Relaxed structures from a DFT study of one Na atom on free-standing monolayer GaS with one S vacancy in the upper face

They can include metastable forms and reference structures, such as a clean host or a free molecule. Learned potentials proposed many of the starting structures, and made any amorphous part.

A slab (Ga32NaS31, net moment 1 μB), relaxed in r2SCAN+rVV10:
64
Lattice="14.3082 0 0 -7.1541 12.3913 0 0 0 19" pbc="T T F"
S 7.116 12.369 6.395
S 10.69 0.004 6.521
S -1.791 3.148 6.524
S -5.324 9.267 6.522
S 5.347 9.257 6.52
S 7.123 0.009 6.634
S 1.763 3.071 6.635
S 5.336 3.082 6.627
S 8.921 3.099 6.604
S -3.573 6.199 6.593
S 0.007 6.204 6.592
S 3.569 6.166 6.633
S 7.144 6.178 6.604
S -1.778 9.297 6.592
S 1.781 9.29 6.571
S -3.614 12.385 6.635
Ga 12.526 1.041 7.521
Ga 7.164 10.328 7.52
Ga 10.734 4.126 7.644
Ga 8.94 7.234 7.644
Ga 3.585 10.331 7.585
Ga 1.67 0.965 7.666
Ga 5.319 1.023 7.714
Ga 8.943 1.027 7.657
Ga -0.017 4.14 7.675
Ga 3.545 4.097 7.714
Ga 7.127 4.115 7.685
Ga -1.78 7.234 7.663
Ga 1.785 7.236 7.671
Ga 5.36 7.232 7.656
Ga -3.579 10.308 7.674
Ga 0.004 10.32 7.671
Ga 12.821 1.14 9.957
Ga 3.643 10.364 10.015
Ga 7.394 10.533 9.957
Ga 1.253 0.728 10.086
Ga 8.961 1.055 10.099
Ga 7.113 4.107 10.124
Ga 10.727 4.136 10.081
Ga 0.009 4.153 10.12
Ga -1.767 7.242 10.104
Ga 5.393 7.233 10.099
Ga 8.944 7.224 10.081
Ga 1.812 7.256 10.109
Ga -3.555 10.325 10.119
Ga 0.034 10.335 10.109
Ga 5.265 1.012 10.152
Ga 3.509 4.057 10.152
S 10.917 0.059 11.048
S 5.507 9.424 11.049
S 1.698 2.968 11.143
S -3.74 12.38 11.142
S 7.161 0.01 11.174
S -1.8 3.128 11.164
S 5.332 3.079 11.225
S 8.941 3.104 11.18
S -3.569 6.202 11.159
S 0.027 6.228 11.19
S 3.588 6.199 11.175
S 7.158 6.191 11.179
S -5.347 9.27 11.164
S -1.749 9.303 11.19
S 1.876 9.346 11.157
Na 5.985 11.722 12.605

A slab (Ga32NaS31, net moment 1 μB), relaxed in r2SCAN+rVV10:
64
Lattice="14.3082 0 0 -7.1541 12.3913 0 0 0 19" pbc="T T F"
S 0 0.065 6.224
S 1.803 3.13 6.332
S 12.501 3.128 6.337
S 5.372 3.103 6.408
S 8.933 3.103 6.407
S -0.002 6.194 6.39
S 3.583 6.206 6.407
S 7.152 6.213 6.399
S 10.721 6.205 6.408
S -5.38 9.335 6.426
S -1.789 9.282 6.403
S 1.785 9.282 6.404
S 5.376 9.335 6.429
S -3.546 12.369 6.355
S -0.001 12.38 6.407
S 3.545 12.369 6.359
Ga 1.787 1.037 7.374
Ga 12.522 1.034 7.379
Ga -0.001 4.112 7.427
Ga 5.359 1.024 7.461
Ga 8.947 1.025 7.462
Ga 3.565 4.128 7.46
Ga 7.153 4.149 7.468
Ga 10.739 4.127 7.461
Ga -1.784 7.221 7.472
Ga 1.78 7.221 7.472
Ga 5.367 7.262 7.454
Ga 8.937 7.263 7.453
Ga -3.568 10.332 7.482
Ga -0.002 10.311 7.476
Ga 3.563 10.332 7.484
Ga 7.153 10.468 7.474
Ga 1.733 0.789 9.833
Ga 12.575 0.784 9.838
Ga 7.152 11.14 9.837
Ga 5.367 1.018 9.899
Ga 8.938 1.018 9.9
Ga -0.002 4.023 9.864
Ga 3.541 4.063 9.899
Ga 7.153 4.113 9.909
Ga 10.762 4.063 9.901
Ga -1.774 7.186 9.911
Ga 1.769 7.185 9.911
Ga 5.347 7.297 9.88
Ga 8.955 7.3 9.88
Ga -3.536 10.322 9.928
Ga -0.003 10.294 9.918
Ga 3.53 10.32 9.93
S 1.753 2.924 10.91
S 12.552 2.922 10.91
S 5.425 9.401 10.894
S 8.876 9.406 10.893
S 5.365 3.09 10.981
S 8.939 3.089 10.983
S -0.003 6.098 10.965
S 3.581 6.169 10.962
S 7.152 6.238 10.961
S 10.72 6.171 10.961
S -1.775 9.245 11.005
S 1.767 9.244 11.006
S -3.547 12.378 10.993
S -0.002 12.371 10.978
S 3.543 12.377 10.994
Na 7.15 8.397 12.776

A slab (Ga32NaS31, net moment 1 μB), relaxed in r2SCAN+rVV10:
64
Lattice="14.3082 0 0 -7.1541 12.3913 0 0 0 19" pbc="T T F"
S -7.1 12.375 6.28
S 1.788 3.146 6.421
S 5.34 9.278 6.431
S 8.955 9.263 6.431
S -3.536 12.383 6.408
S 7.172 0.005 6.513
S 10.758 0.004 6.515
S -1.77 3.077 6.506
S 5.378 3.1 6.492
S 8.96 3.082 6.516
S -0.016 6.201 6.482
S 3.569 6.205 6.482
S 7.157 6.181 6.494
S 10.728 6.166 6.527
S -1.798 9.288 6.474
S 1.761 9.291 6.463
Ga 1.798 1.039 7.428
Ga 7.157 10.353 7.436
Ga 5.355 1.026 7.55
Ga 12.641 0.973 7.526
Ga 3.57 4.129 7.536
Ga 1.77 7.233 7.547
Ga 5.365 7.236 7.531
Ga -3.594 10.335 7.513
Ga 3.563 10.308 7.52
Ga 8.969 1.021 7.592
Ga 0.01 4.134 7.563
Ga 7.168 4.118 7.573
Ga 10.757 4.093 7.597
Ga -1.795 7.233 7.565
Ga 8.939 7.233 7.56
Ga -0.017 10.32 7.555
Ga 13.182 0.761 9.907
Ga 1.56 1.124 9.883
Ga 3.511 10.317 9.949
Ga 6.99 10.565 9.887
Ga 5.283 1.037 9.99
Ga 8.956 1.023 10.032
Ga 10.792 4.046 10.034
Ga -0.008 4.14 10.009
Ga 3.572 4.132 9.973
Ga 7.176 4.11 10.013
Ga -1.825 7.249 10.001
Ga 1.751 7.234 9.989
Ga 5.355 7.181 9.969
Ga 8.903 7.272 9.998
Ga -0.061 10.331 9.995
Ga -3.669 10.377 9.951
S 3.392 0.057 10.989
S 12.61 2.937 11.02
S 5.325 9.28 11.006
S 8.792 9.418 10.985
S 3.689 12.379 10.964
S 7.105 0.004 11.066
S 1.799 3.13 11.063
S 5.356 3.101 11.064
S 8.96 3.078 11.113
S -0.035 6.217 11.079
S 3.555 6.202 11.056
S 7.141 6.192 11.076
S 10.707 6.187 11.056
S -1.882 9.332 11.053
S 1.738 9.3 11.068
Na 5.529 11.44 12.72

A slab (Ga32NaS31, net moment 1 μB), relaxed in r2SCAN+rVV10:
64
Lattice="14.3082 0 0 -7.1541 12.3913 0 0 0 19" pbc="T T F"
Na 5.3 11.375 6.258
S 1.786 3.141 8.047
S -7.114 12.36 8.014
S -3.544 12.387 8.043
S 7.175 0.004 8.136
S 5.38 3.101 8.105
S 8.967 3.085 8.132
S -0.012 6.203 8.112
S 3.569 6.207 8.106
S 7.161 6.188 8.115
S -1.794 9.294 8.104
S 1.786 9.305 8.127
S 5.338 9.298 8.135
S 8.944 9.273 8.08
S 12.541 3.056 8.163
S 10.732 6.168 8.151
S 3.618 12.38 8.225
Ga 1.84 1.07 9.129
Ga 5.356 1.031 9.18
Ga 8.93 1.048 9.248
Ga 0.017 4.14 9.208
Ga 3.573 4.126 9.164
Ga 7.169 4.12 9.195
Ga 10.758 4.102 9.241
Ga -1.793 7.236 9.201
Ga 1.771 7.229 9.195
Ga 5.366 7.191 9.192
Ga 8.947 7.233 9.203
Ga -3.588 10.338 9.162
Ga -0.019 10.323 9.204
Ga 7.186 10.323 9.22
Ga 12.644 1.003 9.303
Ga 3.545 10.292 9.293
Ga 5.297 1.037 11.621
Ga 1.517 1.094 11.586
Ga 3.571 4.129 11.602
Ga 7.183 4.113 11.635
Ga 1.756 7.238 11.637
Ga 5.36 7.237 11.632
Ga -1.821 7.255 11.638
Ga 8.906 7.287 11.643
Ga -0.048 10.333 11.643
Ga -3.67 10.379 11.602
Ga 13.093 0.698 11.698
Ga 9.026 1.006 11.688
Ga -0.007 4.136 11.654
Ga 10.801 4.055 11.68
Ga 3.548 10.32 11.728
Ga 6.957 10.568 11.668
S 3.413 0.06 12.623
S 7.13 0.013 12.681
S -1.7 2.963 12.675
S 1.801 3.135 12.698
S 5.363 3.104 12.678
S 8.965 3.083 12.729
S -0.034 6.219 12.706
S 3.561 6.198 12.672
S 7.145 6.19 12.691
S 10.711 6.196 12.685
S -1.874 9.336 12.684
S 1.724 9.291 12.733
S 5.331 9.258 12.742
S 8.815 9.412 12.65
S 3.711 12.389 12.687

A slab (Ga32NaS31, net moment 1 μB), relaxed in r2SCAN+rVV10:
64
Lattice="14.3082 0 0 -7.1541 12.3913 0 0 0 19" pbc="T T F"
Na 12.487 1.053 6.247
S -7.106 12.358 8.029
S 1.811 3.114 8.082
S 5.405 3.082 8.122
S 0.013 6.183 8.123
S 3.593 6.182 8.112
S 7.187 6.167 8.121
S -5.328 9.255 8.069
S -1.768 9.282 8.116
S 1.805 9.287 8.121
S 5.357 9.259 8.07
S -3.531 12.381 8.079
S -1.74 3.029 8.239
S 8.995 3.067 8.152
S -3.546 6.15 8.158
S 0.052 12.387 8.161
S 3.659 12.383 8.236
Ga 1.834 1.038 9.168
Ga 5.382 1.015 9.205
Ga 0.074 4.142 9.246
Ga 3.607 4.116 9.183
Ga 7.188 4.109 9.21
Ga -1.766 7.225 9.213
Ga 1.804 7.218 9.196
Ga 5.39 7.207 9.179
Ga 8.968 7.221 9.201
Ga -3.568 10.32 9.173
Ga 0.014 10.306 9.213
Ga 3.605 10.254 9.241
Ga 7.171 10.269 9.155
Ga 8.975 1.026 9.274
Ga 10.754 4.105 9.275
Ga 12.669 0.944 9.404
Ga 5.326 1.023 11.646
Ga 1.535 1.085 11.629
Ga 3.599 4.118 11.621
Ga 1.79 7.229 11.639
Ga 5.387 7.214 11.618
Ga 8.933 7.268 11.642
Ga -3.643 10.363 11.61
Ga 6.988 10.507 11.615
Ga 9.066 0.993 11.713
Ga 10.826 4.05 11.713
Ga 0.017 4.133 11.692
Ga 7.211 4.096 11.65
Ga -1.792 7.246 11.651
Ga -0.015 10.322 11.65
Ga 3.59 10.311 11.687
Ga 13.163 0.667 11.778
S 3.436 0.041 12.645
S 8.837 9.391 12.643
S -1.679 2.97 12.706
S 1.829 3.132 12.726
S 5.391 3.092 12.699
S -3.572 6.192 12.699
S -0.002 6.221 12.722
S 3.59 6.189 12.681
S 7.172 6.176 12.694
S 5.361 9.24 12.721
S -1.843 9.327 12.694
S 1.771 9.287 12.72
S 0.01 12.389 12.699
S 3.756 12.362 12.701
S 8.993 3.07 12.753

A slab (Ga32NaS31, net moment 1 μB), relaxed in r2SCAN+rVV10:
64
Lattice="14.3082 0 0 -7.1541 12.3913 0 0 0 19" pbc="T T F"
Na 5.284 11.319 6.244
S 7.095 12.357 8.045
S -1.786 3.12 8.107
S 8.93 3.1 8.141
S -3.571 6.199 8.143
S 0.011 6.203 8.142
S 7.149 6.185 8.143
S -5.344 9.284 8.103
S -1.778 9.3 8.142
S 1.8 9.301 8.146
S 5.344 9.276 8.145
S 7.127 0.007 8.171
S 1.763 3.069 8.18
S 5.339 3.084 8.158
S 3.568 6.17 8.169
S -3.615 12.385 8.178
S 3.553 12.384 8.152
Ga 8.902 1.053 9.237
Ga 12.527 1.07 9.237
Ga -0.011 4.142 9.244
Ga 7.129 4.117 9.225
Ga 10.736 4.129 9.211
Ga -1.777 7.236 9.221
Ga 1.786 7.231 9.235
Ga 5.361 7.186 9.235
Ga 8.945 7.235 9.21
Ga -3.575 10.312 9.242
Ga 0 10.324 9.235
Ga 7.189 10.31 9.232
Ga 1.72 0.994 9.276
Ga 5.321 1.027 9.258
Ga 3.55 4.098 9.259
Ga 3.56 10.316 9.268
Ga 10.74 4.131 11.648
Ga 8.947 7.237 11.647
Ga 1.23 0.712 11.684
Ga 5.27 1.013 11.697
Ga 9.009 1.038 11.679
Ga 12.825 1.095 11.685
Ga 0.007 4.147 11.69
Ga 3.511 4.063 11.698
Ga 7.122 4.112 11.665
Ga -1.763 7.245 11.662
Ga 1.815 7.259 11.674
Ga 5.402 7.286 11.677
Ga -3.564 10.325 11.688
Ga 0.037 10.337 11.673
Ga 3.662 10.376 11.696
Ga 7.357 10.555 11.679
S 7.164 0.017 12.711
S 10.895 0.065 12.684
S 1.708 2.974 12.689
S 8.942 3.108 12.719
S -3.565 6.204 12.705
S 0.029 6.23 12.74
S 3.596 6.202 12.712
S 7.161 6.191 12.716
S -1.748 9.305 12.738
S 1.855 9.335 12.737
S 5.502 9.404 12.685
S -3.732 12.387 12.687
S 5.338 3.084 12.754
S -1.795 3.152 12.756
S -5.326 9.262 12.755

A slab (Ga32NaS31, net moment 1 μB), relaxed in r2SCAN+rVV10:
64
Lattice="14.3082 0 0 -7.1541 12.3913 0 0 0 19" pbc="T T F"
S -1.788 3.236 7.066
S -5.246 9.226 7.065
S 1.708 9.248 7.127
S 8.927 3.099 7.223
S -3.574 6.199 7.233
S 0.006 6.206 7.231
S 7.146 6.184 7.223
S -1.778 9.296 7.232
S 7.096 12.358 7.189
S 1.757 3.075 7.269
S 5.337 3.083 7.26
S 3.56 6.173 7.256
S 5.343 9.292 7.323
S -3.614 12.379 7.27
S -0.03 12.39 7.256
S 3.564 12.376 7.324
Ga 12.531 1.278 8.208
Ga 7.37 10.214 8.206
Ga 1.707 0.987 8.348
Ga 5.324 1.019 8.344
Ga 8.909 1.045 8.32
Ga 3.544 4.104 8.344
Ga 7.135 4.121 8.311
Ga 10.73 4.129 8.276
Ga -0.015 4.151 8.314
Ga -1.781 7.234 8.305
Ga 1.779 7.227 8.311
Ga 5.358 7.195 8.319
Ga 8.94 7.229 8.276
Ga 3.384 10.216 8.285
Ga -3.569 10.305 8.314
Ga -0.007 10.321 8.311
Na 5.412 11.386 9.493
Ga 8.967 1.05 10.743
Ga 12.866 1.317 10.746
Ga 10.729 4.124 10.723
Ga -1.774 7.238 10.739
Ga 5.391 7.243 10.742
Ga 8.936 7.231 10.723
Ga 7.571 10.483 10.744
Ga 1.293 0.751 10.753
Ga 5.275 1.008 10.783
Ga 3.51 4.067 10.783
Ga 7.125 4.115 10.753
Ga 0.004 4.162 10.773
Ga 1.801 7.243 10.763
Ga -3.55 10.317 10.773
Ga 0.018 10.332 10.763
Ga 3.448 10.253 10.798
S 10.897 0.043 11.629
S 5.484 9.417 11.629
S 7.157 0.004 11.814
S 1.702 2.988 11.787
S 5.337 3.083 11.841
S 8.943 3.107 11.816
S -3.577 6.197 11.773
S 0.016 6.226 11.827
S 3.581 6.198 11.814
S 7.161 6.193 11.815
S -1.756 9.294 11.827
S -3.719 12.375 11.787
S -1.807 3.232 11.921
S -5.261 9.212 11.921
S 1.756 9.276 11.934

A slab (Ga32NaS31, net moment 1 μB), relaxed in r2SCAN+rVV10:
64
Lattice="14.3082 0 0 -7.1541 12.3913 0 0 0 19" pbc="T T F"
S -6.958 12.247 7.008
S 1.796 3.101 7.245
S -5.3 9.189 7.222
S 5.339 9.239 7.248
S -3.481 12.337 7.219
S 5.394 3.058 7.309
S 7.174 6.143 7.31
S 10.758 6.142 7.307
S -0.002 6.157 7.309
S 3.58 6.163 7.293
S -1.759 9.244 7.313
S 1.793 9.267 7.311
S 0.031 12.346 7.307
S 8.985 3.04 7.439
S 12.537 3.016 7.46
S 3.629 12.371 7.466
Ga 12.851 0.812 8.239
Ga 1.871 0.997 8.232
Ga 7.198 10.228 8.234
Ga -3.564 10.287 8.327
Ga 5.391 0.99 8.376
Ga 0.046 4.109 8.428
Ga 3.587 4.095 8.357
Ga 7.158 4.096 8.416
Ga -1.774 7.187 8.4
Ga 1.788 7.196 8.376
Ga 5.374 7.191 8.358
Ga 8.964 7.178 8.377
Ga 3.59 10.249 8.432
Ga 0.015 10.285 8.401
Ga 8.879 0.956 8.497
Ga 10.74 4.172 8.494
Na 11.21 1.749 10.044
Ga 13.627 0.369 10.608
Ga 1.717 1.107 10.713
Ga 7.025 10.309 10.716
Ga 5.302 1.006 10.821
Ga 3.581 4.112 10.795
Ga 7.168 4.091 10.846
Ga -1.802 7.227 10.845
Ga 1.763 7.209 10.815
Ga 5.356 7.189 10.797
Ga 8.906 7.246 10.821
Ga -3.647 10.334 10.761
Ga -0.035 10.288 10.846
Ga -0.02 4.129 10.862
Ga 3.536 10.297 10.866
Ga 8.836 0.873 10.99
Ga 10.791 4.248 10.987
S 3.439 0.006 11.824
S 8.84 9.361 11.823
S -1.74 3.078 11.896
S 1.808 3.092 11.88
S 5.354 3.068 11.89
S 8.96 3.056 11.907
S -0.011 6.209 11.915
S 3.565 6.171 11.871
S 7.146 6.172 11.891
S 1.74 9.244 11.917
S 5.352 9.235 11.882
S -1.868 9.305 11.874
S 3.578 12.309 11.903
S -3.613 6.296 11.99
S -0.139 12.323 11.992
